Relaxed structures from a DFT study of the etch step (*Si)2(*SiCl)SiCl + Cl(g) → (*Si)(*SiCl)SiCl2 + *Si• (Cl• breaking the Si-Si back bond) on Si(100)-(2×1), with one Cl on each dimer atom

They can include metastable forms and reference structures, such as a clean host or a free molecule. Learned potentials proposed many of the starting structures, and made any amorphous part.

A slab (Cl9H16Si56, net moment 1 μB), relaxed in r2SCAN+rVV10 with the first 32 atoms held:
81
Lattice="10.8715 0 0 0 10.8715 0 0 0 25" pbc="T T F"
H 0.805 0.805 6.004
H 6.24 0.804 6
H 1.913 1.913 6.004
H 7.35 1.914 6
H 3.523 3.523 6.004
H 8.958 3.522 6
H 4.63 4.63 6.004
H 10.068 4.632 6
H 0.804 6.24 6
H 6.241 6.241 6.004
H 1.914 7.35 6
H 7.348 7.348 6.004
H 3.522 8.958 6
H 8.959 8.959 6.004
H 4.632 10.068 6
H 10.066 10.066 6.004
Si 0 0 6.927
Si 5.436 0 6.927
Si 2.718 2.718 6.927
Si 8.154 2.718 6.927
Si 0 5.436 6.927
Si 5.436 5.436 6.927
Si 2.718 8.154 6.927
Si 8.154 8.154 6.927
Si 4.077 1.359 8.286
Si 9.513 1.359 8.286
Si 1.359 4.077 8.286
Si 6.795 4.077 8.286
Si 4.077 6.795 8.286
Si 9.513 6.795 8.286
Si 1.359 9.513 8.286
Si 6.795 9.513 8.286
Si 8.132 0.016 9.648
Si 5.456 2.7 9.639
Si 10.847 2.749 9.643
Si 8.179 5.414 9.638
Si 2.686 5.461 9.644
Si 0.022 8.128 9.638
Si 5.42 8.175 9.649
Si 2.736 10.851 9.639
Si 1.359 1.369 10.915
Si 4.067 4.077 10.915
Si 6.807 6.778 10.937
Si 9.529 9.501 10.937
Si 6.804 1.371 11.07
Si 9.516 4.099 11.082
Si 1.337 6.791 11.082
Si 4.065 9.503 11.07
Si 0.003 0.016 12.241
Si 2.707 2.729 12.242
Si 5.419 5.432 12.241
Si 8.135 8.173 12.245
Si 5.433 0.003 12.431
Si 8.161 2.743 12.466
Si 10.858 5.449 12.51
Si 2.692 8.146 12.467
Si 9.584 1.322 13.711
Si 4.018 1.418 13.681
Si 6.725 4.154 13.714
Si 4.113 6.723 13.711
Si 6.845 9.462 13.701
Si 1.282 9.582 13.714
Si 1.429 4.007 13.766
Si 9.703 6.604 14.298
Si 2.25 0.484 14.908
Si 4.952 3.185 14.908
Si 5.875 7.703 14.907
Si 8.604 10.432 14.907
Si 0.532 2.171 14.953
Si 3.265 4.903 14.953
Si 7.521 5.964 15.002
Si 10.343 8.787 15.002
Cl 10.724 5.582 15.865
Cl 2.817 0.01 16.825
Cl 8.034 0.082 16.811
Cl 5.427 2.618 16.825
Cl 5.353 8.273 16.811
Cl 0.078 2.455 16.939
Cl 2.98 5.357 16.939
Cl 7.602 5.457 16.999
Cl 10.849 8.705 16.999

A slab (Cl9H16Si56, net moment 1 μB), relaxed in r2SCAN+rVV10 with the first 32 atoms held:
81
Lattice="10.8715 0 0 0 10.8715 0 0 0 25" pbc="T T F"
H 0.805 0.805 6.004
H 6.24 0.804 6
H 1.913 1.913 6.004
H 7.35 1.914 6
H 3.523 3.523 6.004
H 8.958 3.522 6
H 4.63 4.63 6.004
H 10.068 4.632 6
H 0.804 6.24 6
H 6.241 6.241 6.004
H 1.914 7.35 6
H 7.348 7.348 6.004
H 3.522 8.958 6
H 8.959 8.959 6.004
H 4.632 10.068 6
H 10.066 10.066 6.004
Si 0 0 6.927
Si 5.436 0 6.927
Si 2.718 2.718 6.927
Si 8.154 2.718 6.927
Si 0 5.436 6.927
Si 5.436 5.436 6.927
Si 2.718 8.154 6.927
Si 8.154 8.154 6.927
Si 4.077 1.359 8.286
Si 9.513 1.359 8.286
Si 1.359 4.077 8.286
Si 6.795 4.077 8.286
Si 4.077 6.795 8.286
Si 9.513 6.795 8.286
Si 1.359 9.513 8.286
Si 6.795 9.513 8.286
Si 8.136 0.02 9.639
Si 5.451 2.696 9.649
Si 10.85 2.743 9.638
Si 8.185 5.411 9.643
Si 2.693 5.458 9.638
Si 0.025 8.122 9.643
Si 5.416 8.172 9.639
Si 2.74 10.856 9.649
Si 1.343 1.372 10.938
Si 4.064 4.094 10.938
Si 6.804 6.795 10.915
Si 9.513 9.503 10.915
Si 6.807 1.368 11.07
Si 9.535 4.08 11.081
Si 1.355 6.773 11.082
Si 4.068 9.5 11.07
Si 2.738 2.697 12.246
Si 5.453 5.439 12.241
Si 8.165 8.143 12.242
Si 10.869 10.855 12.24
Si 5.439 10.868 12.431
Si 8.18 2.725 12.466
Si 0.014 5.422 12.508
Si 2.711 8.128 12.466
Si 9.59 1.289 13.714
Si 4.027 1.409 13.701
Si 6.759 4.148 13.711
Si 4.147 6.718 13.714
Si 1.288 9.549 13.711
Si 6.854 9.453 13.681
Si 9.443 6.865 13.766
Si 1.169 4.266 14.298
Si 2.268 0.438 14.907
Si 4.997 3.168 14.907
Si 5.921 7.685 14.909
Si 8.622 10.387 14.908
Si 0.53 2.084 15
Si 3.352 4.906 15.001
Si 7.608 5.967 14.952
Si 10.34 8.7 14.953
Cl 0.147 5.287 15.864
Cl 5.519 2.598 16.81
Cl 5.448 8.252 16.826
Cl 2.838 10.788 16.81
Cl 8.055 10.86 16.826
Cl 7.895 5.512 16.938
Cl 10.794 8.415 16.938
Cl 0.024 2.167 16.998
Cl 3.27 5.413 16.998

A slab (Cl9H16Si56, net moment 1 μB), relaxed in r2SCAN+rVV10 with the first 32 atoms held:
81
Lattice="10.8715 0 0 0 10.8715 0 0 0 25" pbc="T T F"
H 0.805 0.805 6.004
H 6.24 0.804 6
H 1.913 1.913 6.004
H 7.35 1.914 6
H 3.523 3.523 6.004
H 8.958 3.522 6
H 4.63 4.63 6.004
H 10.068 4.632 6
H 0.804 6.24 6
H 6.241 6.241 6.004
H 1.914 7.35 6
H 7.348 7.348 6.004
H 3.522 8.958 6
H 8.959 8.959 6.004
H 4.632 10.068 6
H 10.066 10.066 6.004
Si 0 0 6.927
Si 5.436 0 6.927
Si 2.718 2.718 6.927
Si 8.154 2.718 6.927
Si 0 5.436 6.927
Si 5.436 5.436 6.927
Si 2.718 8.154 6.927
Si 8.154 8.154 6.927
Si 4.077 1.359 8.286
Si 9.513 1.359 8.286
Si 1.359 4.077 8.286
Si 6.795 4.077 8.286
Si 4.077 6.795 8.286
Si 9.513 6.795 8.286
Si 1.359 9.513 8.286
Si 6.795 9.513 8.286
Si 8.133 0.018 9.639
Si 5.457 2.701 9.647
Si 10.854 2.738 9.639
Si 8.172 5.414 9.647
Si 2.695 5.461 9.639
Si 0.031 8.129 9.644
Si 5.41 8.176 9.639
Si 2.743 10.84 9.644
Si 1.359 1.35 10.915
Si 4.061 4.087 10.934
Si 6.782 6.811 10.935
Si 9.521 9.512 10.915
Si 6.785 1.348 11.07
Si 9.524 4.086 11.07
Si 1.381 6.8 11.085
Si 4.071 9.491 11.085
Si 2.713 2.703 12.24
Si 5.455 5.415 12.241
Si 8.168 8.158 12.24
Si 0.009 10.862 12.242
Si 8.156 2.716 12.432
Si 0.023 5.444 12.466
Si 2.727 8.145 12.516
Si 5.428 10.849 12.466
Si 9.57 1.301 13.679
Si 4.003 1.398 13.711
Si 1.436 4.01 13.714
Si 6.744 4.127 13.699
Si 9.473 6.868 13.712
Si 6.862 9.436 13.715
Si 1.285 9.587 13.769
Si 3.877 6.995 14.313
Si 0.465 2.237 14.907
Si 4.983 3.162 14.906
Si 7.709 5.889 14.906
Si 8.634 10.406 14.908
Si 2.184 0.551 14.954
Si 3.242 4.808 15.007
Si 6.063 7.63 15.008
Si 10.32 8.687 14.954
Cl 2.857 8.016 15.879
Cl 8.16 0.106 16.824
Cl 5.554 2.641 16.809
Cl 10.766 2.711 16.823
Cl 8.23 5.317 16.81
Cl 2.639 0.271 16.941
Cl 10.6 8.232 16.941
Cl 2.729 4.883 17.003
Cl 5.989 8.143 17.004

A slab (Cl9H16Si56, net moment 1 μB), relaxed in r2SCAN+rVV10 with the first 32 atoms held:
81
Lattice="10.8715 0 0 0 10.8715 0 0 0 25" pbc="T T F"
H 0.805 0.805 6.004
H 6.24 0.804 6
H 1.913 1.913 6.004
H 7.35 1.914 6
H 3.523 3.523 6.004
H 8.958 3.522 6
H 4.63 4.63 6.004
H 10.068 4.632 6
H 0.804 6.24 6
H 6.241 6.241 6.004
H 1.914 7.35 6
H 7.348 7.348 6.004
H 3.522 8.958 6
H 8.959 8.959 6.004
H 4.632 10.068 6
H 10.066 10.066 6.004
Si 0 0 6.927
Si 5.436 0 6.927
Si 2.718 2.718 6.927
Si 8.154 2.718 6.927
Si 0 5.436 6.927
Si 5.436 5.436 6.927
Si 2.718 8.154 6.927
Si 8.154 8.154 6.927
Si 4.077 1.359 8.286
Si 9.513 1.359 8.286
Si 1.359 4.077 8.286
Si 6.795 4.077 8.286
Si 4.077 6.795 8.286
Si 9.513 6.795 8.286
Si 1.359 9.513 8.286
Si 6.795 9.513 8.286
Si 8.135 0.019 9.646
Si 5.459 2.694 9.64
Si 10.861 2.739 9.639
Si 8.171 5.422 9.638
Si 2.692 5.462 9.647
Si 5.414 8.166 9.639
Si 2.732 10.854 9.639
Si 0.02 8.134 9.65
Si 1.364 1.364 10.937
Si 4.078 4.076 10.916
Si 6.79 6.791 10.935
Si 9.512 9.513 10.938
Si 9.534 4.1 11.05
Si 6.794 1.359 11.075
Si 1.356 6.798 11.092
Si 4.053 9.491 11.052
Si 0.005 0.003 12.262
Si 2.737 2.726 12.255
Si 5.43 5.417 12.253
Si 8.149 8.149 12.262
Si 8.188 2.741 12.423
Si 5.411 10.839 12.425
Si 10.864 5.449 12.493
Si 2.706 8.159 12.496
Si 9.574 1.33 13.705
Si 4.001 1.369 13.691
Si 1.42 3.992 13.725
Si 6.788 4.153 13.687
Si 4.164 6.727 13.726
Si 6.821 9.451 13.706
Si 9.449 6.888 13.774
Si 1.267 9.577 13.776
Si 5.219 2.939 14.871
Si 8.58 10.444 14.888
Si 2.207 0.506 14.959
Si 0.494 2.216 14.955
Si 7.65 5.946 14.957
Si 5.939 7.656 14.955
Si 10.267 8.758 14.978
Si 2.796 5.354 15.056
Cl 1.49 6.688 15.928
Cl 5.902 2.267 16.676
Cl 8.129 0.021 16.841
Cl 3.565 4.545 16.8
Cl 2.73 0.045 16.896
Cl 0.004 2.755 16.88
Cl 8.112 5.422 16.893
Cl 5.397 8.14 16.881
Cl 10.419 8.6 17.037

A slab (Cl9H16Si56), relaxed in r2SCAN+rVV10 with the first 32 atoms held:
81
Lattice="10.8715 0 0 0 10.8715 0 0 0 25" pbc="T T F"
H 0.805 0.805 6.004
H 6.24 0.804 6
H 1.913 1.913 6.004
H 7.35 1.914 6
H 3.523 3.523 6.004
H 8.958 3.522 6
H 4.63 4.63 6.004
H 10.068 4.632 6
H 0.804 6.24 6
H 6.241 6.241 6.004
H 1.914 7.35 6
H 7.348 7.348 6.004
H 3.522 8.958 6
H 8.959 8.959 6.004
H 4.632 10.068 6
H 10.066 10.066 6.004
Si 0 0 6.927
Si 5.436 0 6.927
Si 2.718 2.718 6.927
Si 8.154 2.718 6.927
Si 0 5.436 6.927
Si 5.436 5.436 6.927
Si 2.718 8.154 6.927
Si 8.154 8.154 6.927
Si 4.077 1.359 8.286
Si 9.513 1.359 8.286
Si 1.359 4.077 8.286
Si 6.795 4.077 8.286
Si 4.077 6.795 8.286
Si 9.513 6.795 8.286
Si 1.359 9.513 8.286
Si 6.795 9.513 8.286
Si 8.131 0.027 9.645
Si 5.456 2.706 9.64
Si 10.842 2.744 9.645
Si 8.171 5.419 9.649
Si 2.695 5.458 9.648
Si 0.03 8.129 9.638
Si 5.418 8.166 9.646
Si 2.745 10.839 9.64
Si 1.353 1.351 10.9
Si 4.084 4.087 10.928
Si 6.79 6.79 10.942
Si 9.522 9.511 10.905
Si 6.793 1.377 11.074
Si 9.509 4.083 11.088
Si 1.352 6.789 11.085
Si 4.073 9.491 11.08
Si 0.003 -0.001 12.231
Si 2.718 2.71 12.216
Si 8.181 8.151 12.231
Si 5.422 5.444 12.286
Si 5.434 -0.001 12.447
Si 8.132 2.748 12.497
Si 0.011 5.431 12.507
Si 2.71 8.135 12.5
Si 9.59 1.318 13.691
Si 3.978 1.39 13.685
Si 1.467 3.998 13.702
Si 9.432 6.851 13.749
Si 6.891 9.475 13.667
Si 1.275 9.565 13.725
Si 6.688 4.155 13.789
Si 4.136 6.726 13.784
Si 2.194 0.488 14.931
Si 0.524 2.221 14.929
Si 5.954 7.745 14.94
Si 10.343 8.671 14.946
Si 8.669 10.396 14.919
Si 4.905 3.103 14.971
Si 7.624 5.972 14.998
Si 3.468 5.054 15.361
Cl 1.666 5.527 16.333
Cl 5.593 2.256 16.716
Cl 5.476 8.633 16.736
Cl 2.656 0.032 16.881
Cl 8.242 0.002 16.868
Cl 10.818 2.61 16.862
Cl 8.257 5.488 16.894
Cl 10.777 8.325 16.926
Cl 4.702 5.482 17.04

A slab (Cl9H16Si56, net moment 1 μB), relaxed in r2SCAN+rVV10 with the first 32 atoms held:
81
Lattice="10.8715 0 0 0 10.8715 0 0 0 25" pbc="T T F"
H 0.805 0.805 6.004
H 6.24 0.804 6
H 1.913 1.913 6.004
H 7.35 1.914 6
H 3.523 3.523 6.004
H 8.958 3.522 6
H 4.63 4.63 6.004
H 10.068 4.632 6
H 0.804 6.24 6
H 6.241 6.241 6.004
H 1.914 7.35 6
H 7.348 7.348 6.004
H 3.522 8.958 6
H 8.959 8.959 6.004
H 4.632 10.068 6
H 10.066 10.066 6.004
Si 0 0 6.927
Si 5.436 0 6.927
Si 2.718 2.718 6.927
Si 8.154 2.718 6.927
Si 0 5.436 6.927
Si 5.436 5.436 6.927
Si 2.718 8.154 6.927
Si 8.154 8.154 6.927
Si 4.077 1.359 8.286
Si 9.513 1.359 8.286
Si 1.359 4.077 8.286
Si 6.795 4.077 8.286
Si 4.077 6.795 8.286
Si 9.513 6.795 8.286
Si 1.359 9.513 8.286
Si 6.795 9.513 8.286
Si 8.13 0.028 9.643
Si 5.454 2.708 9.641
Si 10.845 2.741 9.641
Si 8.163 5.419 9.642
Si 2.698 5.459 9.646
Si 0.034 8.128 9.637
Si 5.415 8.17 9.648
Si 2.746 10.835 9.643
Si 1.362 1.354 10.903
Si 4.088 4.095 10.933
Si 6.788 6.793 10.941
Si 9.53 9.516 10.899
Si 6.789 1.376 11.074
Si 9.496 4.08 11.069
Si 1.362 6.791 11.086
Si 4.075 9.489 11.093
Si 2.72 2.72 12.219
Si 8.181 8.162 12.219
Si 0.01 10.87 12.229
Si 5.432 5.444 12.294
Si 5.431 0.01 12.456
Si 8.138 2.738 12.485
Si 10.853 5.439 12.463
Si 2.721 8.123 12.519
Si 1.373 3.964 13.645
Si 9.58 1.299 13.692
Si 3.978 1.415 13.699
Si 9.441 6.865 13.725
Si 6.904 9.487 13.665
Si 1.29 9.574 13.724
Si 6.72 4.159 13.782
Si 4.176 6.732 13.815
Si 2.191 0.506 14.934
Si 0.487 2.208 14.919
Si 5.984 7.764 14.929
Si 10.364 8.667 14.929
Si 8.679 10.384 14.917
Si 4.956 3.109 14.98
Si 7.654 5.983 14.983
Si 3.673 5.106 15.488
Cl 1.778 5.376 16.306
Cl 5.657 2.253 16.717
Cl 5.476 8.66 16.717
Cl 2.648 0.062 16.889
Cl 10.783 2.615 16.852
Cl 8.309 5.491 16.872
Cl 10.824 8.266 16.895
Cl 8.274 10.839 16.879
Cl 4.812 5.518 17.183

A slab (Cl9H16Si56, net moment 1 μB), relaxed in r2SCAN+rVV10 with the first 32 atoms held:
81
Lattice="10.8715 0 0 0 10.8715 0 0 0 25" pbc="T T F"
H 0.805 0.805 6.004
H 6.24 0.804 6
H 1.913 1.913 6.004
H 7.35 1.914 6
H 3.523 3.523 6.004
H 8.958 3.522 6
H 4.63 4.63 6.004
H 10.068 4.632 6
H 0.804 6.24 6
H 6.241 6.241 6.004
H 1.914 7.35 6
H 7.348 7.348 6.004
H 3.522 8.958 6
H 8.959 8.959 6.004
H 4.632 10.068 6
H 10.066 10.066 6.004
Si 0 0 6.927
Si 5.436 0 6.927
Si 2.718 2.718 6.927
Si 8.154 2.718 6.927
Si 0 5.436 6.927
Si 5.436 5.436 6.927
Si 2.718 8.154 6.927
Si 8.154 8.154 6.927
Si 4.077 1.359 8.286
Si 9.513 1.359 8.286
Si 1.359 4.077 8.286
Si 6.795 4.077 8.286
Si 4.077 6.795 8.286
Si 9.513 6.795 8.286
Si 1.359 9.513 8.286
Si 6.795 9.513 8.286
Si 8.132 0.022 9.644
Si 5.457 2.697 9.644
Si 10.85 2.739 9.644
Si 8.175 5.414 9.644
Si 2.696 5.458 9.645
Si 0.022 8.132 9.645
Si 5.414 8.176 9.644
Si 2.74 10.849 9.644
Si 1.359 1.358 10.923
Si 4.077 4.077 10.923
Si 6.794 6.795 10.923
Si 9.513 9.513 10.923
Si 6.794 1.359 11.077
Si 9.513 4.077 11.077
Si 1.359 6.795 11.079
Si 4.076 9.512 11.079
Si 0 0 12.247
Si 2.718 2.717 12.245
Si 5.436 5.436 12.247
Si 8.153 8.154 12.245
Si 5.436 0 12.481
Si 8.154 2.718 12.479
Si -0.001 5.435 12.48
Si 2.718 8.154 12.482
Si 9.579 1.293 13.726
Si 4.009 1.426 13.727
Si 1.426 4.009 13.725
Si 6.729 4.143 13.726
Si 4.143 6.727 13.729
Si 9.444 6.862 13.724
Si 6.861 9.446 13.727
Si 1.291 9.579 13.729
Si 2.212 0.506 14.948
Si 4.932 3.223 14.946
Si 3.219 4.932 14.95
Si 5.941 7.649 14.948
Si 10.367 8.655 14.949
Si 8.659 10.368 14.945
Si 0.5 2.216 14.951
Si 7.652 5.936 14.95
Cl 2.712 0.004 16.876
Cl 8.16 0.001 16.873
Cl 5.434 2.725 16.874
Cl 10.87 2.724 16.874
Cl 2.709 5.418 16.873
Cl 8.162 5.436 16.872
Cl 5.441 8.148 16.876
Cl 10.853 8.14 16.872
Cl 10.676 5.185 19.093

A slab (Cl9H16Si56, net moment 1 μB), relaxed in r2SCAN+rVV10 with the first 32 atoms held:
81
Lattice="10.8715 0 0 0 10.8715 0 0 0 25" pbc="T T F"
H 0.805 0.805 6.004
H 6.24 0.804 6
H 1.913 1.913 6.004
H 7.35 1.914 6
H 3.523 3.523 6.004
H 8.958 3.522 6
H 4.63 4.63 6.004
H 10.068 4.632 6
H 0.804 6.24 6
H 6.241 6.241 6.004
H 7.348 7.348 6.004
H 1.914 7.35 6
H 3.522 8.958 6
H 8.959 8.959 6.004
H 4.632 10.068 6
H 10.066 10.066 6.004
Si 0 0 6.927
Si 5.436 0 6.927
Si 2.718 2.718 6.927
Si 8.154 2.718 6.927
Si 0 5.436 6.927
Si 5.436 5.436 6.927
Si 2.718 8.154 6.927
Si 8.154 8.154 6.927
Si 4.077 1.359 8.286
Si 9.513 1.359 8.286
Si 1.359 4.077 8.286
Si 6.795 4.077 8.286
Si 4.077 6.795 8.286
Si 9.513 6.795 8.286
Si 1.359 9.513 8.286
Si 6.795 9.513 8.286
Si 8.126 0.024 9.643
Si 5.447 2.7 9.641
Si 10.856 2.738 9.647
Si 8.192 5.408 9.645
Si 2.695 5.455 9.646
Si 0.027 8.119 9.636
Si 5.413 8.18 9.641
Si 2.735 10.863 9.641
Si 1.362 1.366 10.941
Si 4.059 4.066 10.933
Si 6.8 6.792 10.903
Si 9.51 9.496 10.897
Si 6.779 1.366 11.073
Si 9.539 4.078 11.095
Si 1.363 6.79 11.086
Si 4.076 9.531 11.067
Si 5.434 5.433 12.218
Si 8.158 8.144 12.228
Si 10.863 10.845 12.217
Si 2.711 2.721 12.295
Si 5.418 0.015 12.484
Si 8.144 2.723 12.457
Si 0.033 5.432 12.521
Si 2.715 8.177 12.457
Si 4.196 6.793 13.636
Si 9.539 1.248 13.664
Si 6.739 4.175 13.7
Si 9.452 6.862 13.723
Si 6.86 9.448 13.69
Si 1.288 9.585 13.722
Si 3.997 1.43 13.781
Si 1.425 3.976 13.818
Si 0.39 2.168 14.929
Si 7.647 5.964 14.933
Si 5.949 7.671 14.918
Si 10.362 8.659 14.927
Si 8.647 10.345 14.919
Si 2.171 0.497 14.982
Si 5.047 3.191 14.981
Si 3.047 4.459 15.503
Cl 2.8 6.351 16.326
Cl 5.91 2.489 16.715
Cl 10.362 2.684 16.712
Cl 5.541 8.252 16.848
Cl 8.086 5.51 16.891
Cl 10.771 8.19 16.889
Cl 2.663 10.704 16.868
Cl 8.195 10.747 16.881
Cl 2.635 3.313 17.191

A slab (Cl9H16Si56, net moment 1 μB), relaxed in r2SCAN+rVV10 with the first 32 atoms held:
81
Lattice="10.8715 0 0 0 10.8715 0 0 0 25" pbc="T T F"
H 0.805 0.805 6.004
H 6.24 0.804 6
H 1.913 1.913 6.004
H 7.35 1.914 6
H 3.523 3.523 6.004
H 8.958 3.522 6
H 4.63 4.63 6.004
H 10.068 4.632 6
H 0.804 6.24 6
H 6.241 6.241 6.004
H 1.914 7.35 6
H 7.348 7.348 6.004
H 3.522 8.958 6
H 8.959 8.959 6.004
H 4.632 10.068 6
H 10.066 10.066 6.004
Si 0 0 6.927
Si 5.436 0 6.927
Si 2.718 2.718 6.927
Si 8.154 2.718 6.927
Si 0 5.436 6.927
Si 5.436 5.436 6.927
Si 2.718 8.154 6.927
Si 8.154 8.154 6.927
Si 4.077 1.359 8.286
Si 9.513 1.359 8.286
Si 1.359 4.077 8.286
Si 6.795 4.077 8.286
Si 4.077 6.795 8.286
Si 9.513 6.795 8.286
Si 1.359 9.513 8.286
Si 6.795 9.513 8.286
Si 8.13 0.028 9.643
Si 5.454 2.707 9.641
Si 10.844 2.742 9.642
Si 8.164 5.42 9.642
Si 2.698 5.459 9.646
Si 0.034 8.128 9.637
Si 5.415 8.17 9.647
Si 2.745 10.836 9.643
Si 1.36 1.354 10.903
Si 4.088 4.095 10.932
Si 6.789 6.793 10.94
Si 9.529 9.515 10.9
Si 6.789 1.375 11.073
Si 9.497 4.08 11.071
Si 1.362 6.791 11.086
Si 4.074 9.489 11.092
Si 2.721 2.719 12.217
Si 8.181 8.161 12.22
Si 0.009 10.87 12.229
Si 5.431 5.445 12.293
Si 5.431 0.008 12.455
Si 8.137 2.738 12.486
Si 10.854 5.439 12.466
Si 2.719 8.124 12.517
Si 1.379 3.964 13.647
Si 9.58 1.3 13.692
Si 3.977 1.41 13.697
Si 9.44 6.863 13.728
Si 6.903 9.486 13.665
Si 1.288 9.572 13.724
Si 6.716 4.158 13.782
Si 4.173 6.733 13.811
Si 2.19 0.503 14.933
Si 0.489 2.207 14.921
Si 5.982 7.762 14.93
Si 10.36 8.667 14.931
Si 8.677 10.385 14.917
Si 4.949 3.109 14.977
Si 7.65 5.981 14.984
Si 3.653 5.104 15.473
Cl 1.759 5.395 16.291
Cl 5.646 2.257 16.718
Cl 5.481 8.654 16.722
Cl 2.649 0.058 16.887
Cl 10.789 2.616 16.853
Cl 8.299 5.49 16.875
Cl 10.817 8.272 16.899
Cl 8.27 10.846 16.877
Cl 4.788 5.515 17.173

A slab (Cl9H16Si56, net moment 1 μB), relaxed in r2SCAN+rVV10 with the first 32 atoms held:
81
Lattice="10.8715 0 0 0 10.8715 0 0 0 25" pbc="T T F"
H 0.805 0.805 6.004
H 6.24 0.804 6
H 1.913 1.913 6.004
H 7.35 1.914 6
H 3.523 3.523 6.004
H 8.958 3.522 6
H 4.63 4.63 6.004
H 10.068 4.632 6
H 0.804 6.24 6
H 6.241 6.241 6.004
H 1.914 7.35 6
H 7.348 7.348 6.004
H 3.522 8.958 6
H 8.959 8.959 6.004
H 4.632 10.068 6
H 10.066 10.066 6.004
Si 0 0 6.927
Si 5.436 0 6.927
Si 2.718 2.718 6.927
Si 8.154 2.718 6.927
Si 0 5.436 6.927
Si 5.436 5.436 6.927
Si 2.718 8.154 6.927
Si 8.154 8.154 6.927
Si 4.077 1.359 8.286
Si 9.513 1.359 8.286
Si 1.359 4.077 8.286
Si 6.795 4.077 8.286
Si 4.077 6.795 8.286
Si 9.513 6.795 8.286
Si 1.359 9.513 8.286
Si 6.795 9.513 8.286
Si 8.131 0.028 9.643
Si 5.454 2.708 9.642
Si 10.845 2.741 9.641
Si 8.162 5.42 9.641
Si 2.698 5.459 9.646
Si 0.035 8.128 9.637
Si 5.416 8.17 9.648
Si 2.746 10.834 9.644
Si 1.361 1.352 10.902
Si 4.087 4.094 10.934
Si 6.787 6.793 10.942
Si 9.529 9.515 10.898
Si 6.788 1.375 11.073
Si 9.495 4.078 11.067
Si 1.363 6.792 11.086
Si 4.075 9.488 11.094
Si 2.719 2.72 12.217
Si 8.18 8.162 12.218
Si 0.01 10.868 12.229
Si 5.432 5.442 12.296
Si 5.431 0.01 12.457
Si 8.139 2.736 12.485
Si 10.85 5.44 12.459
Si 2.722 8.122 12.521
Si 1.363 3.959 13.639
Si 9.579 1.297 13.691
Si 3.979 1.416 13.699
Si 9.441 6.866 13.723
Si 6.906 9.488 13.665
Si 1.292 9.574 13.724
Si 6.723 4.158 13.782
Si 4.178 6.731 13.818
Si 2.192 0.506 14.934
Si 0.486 2.205 14.921
Si 5.987 7.764 14.93
Si 10.366 8.665 14.929
Si 8.681 10.381 14.919
Si 4.962 3.108 14.982
Si 7.657 5.983 14.983
Si 3.691 5.108 15.502
Cl 1.793 5.363 16.314
Cl 5.663 2.245 16.715
Cl 5.475 8.66 16.716
Cl 2.648 0.065 16.891
Cl 10.781 2.614 16.852
Cl 8.316 5.491 16.87
Cl 10.831 8.259 16.892
Cl 8.279 10.834 16.882
Cl 4.828 5.516 17.196

A slab (Cl9H16Si56, net moment 1 μB), relaxed in r2SCAN+rVV10 with the first 32 atoms held:
81
Lattice="10.8715 0 0 0 10.8715 0 0 0 25" pbc="T T F"
H 0.805 0.805 6.004
H 6.24 0.804 6
H 1.913 1.913 6.004
H 7.35 1.914 6
H 3.523 3.523 6.004
H 8.958 3.522 6
H 4.63 4.63 6.004
H 10.068 4.632 6
H 0.804 6.24 6
H 6.241 6.241 6.004
H 1.914 7.35 6
H 7.348 7.348 6.004
H 3.522 8.958 6
H 8.959 8.959 6.004
H 4.632 10.068 6
H 10.066 10.066 6.004
Si 0 0 6.927
Si 5.436 0 6.927
Si 2.718 2.718 6.927
Si 8.154 2.718 6.927
Si 0 5.436 6.927
Si 5.436 5.436 6.927
Si 2.718 8.154 6.927
Si 8.154 8.154 6.927
Si 4.077 1.359 8.286
Si 9.513 1.359 8.286
Si 1.359 4.077 8.286
Si 6.795 4.077 8.286
Si 4.077 6.795 8.286
Si 9.513 6.795 8.286
Si 1.359 9.513 8.286
Si 6.795 9.513 8.286
Si 8.126 0.023 9.643
Si 5.446 2.7 9.642
Si 10.856 2.738 9.647
Si 8.191 5.408 9.644
Si 2.695 5.456 9.646
Si 0.026 8.119 9.637
Si 5.412 8.18 9.641
Si 2.734 10.862 9.642
Si 1.361 1.366 10.941
Si 4.059 4.066 10.933
Si 6.8 6.792 10.903
Si 9.51 9.496 10.899
Si 6.779 1.365 11.073
Si 9.537 4.079 11.093
Si 1.362 6.791 11.086
Si 4.075 9.53 11.069
Si 5.434 5.433 12.218
Si 8.156 8.144 12.229
Si 10.863 10.845 12.219
Si 2.71 2.722 12.295
Si 5.417 0.016 12.486
Si 8.145 2.723 12.456
Si 0.031 5.433 12.52
Si 2.714 8.174 12.461
Si 4.195 6.786 13.64
Si 9.539 1.249 13.665
Si 6.741 4.176 13.698
Si 9.452 6.864 13.724
Si 6.856 9.446 13.691
Si 1.289 9.585 13.725
Si 3.996 1.434 13.782
Si 1.423 3.978 13.815
Si 0.391 2.169 14.93
Si 7.649 5.963 14.933
Si 5.948 7.668 14.92
Si 10.36 8.662 14.929
Si 8.643 10.346 14.919
Si 2.172 0.5 14.984
Si 5.047 3.197 14.98
Si 3.047 4.475 15.491
Cl 2.78 6.37 16.306
Cl 5.905 2.498 16.716
Cl 10.366 2.679 16.717
Cl 8.091 5.507 16.889
Cl 5.539 8.242 16.852
Cl 10.762 8.199 16.894
Cl 2.664 10.714 16.872
Cl 8.188 10.75 16.88
Cl 2.638 3.336 17.186
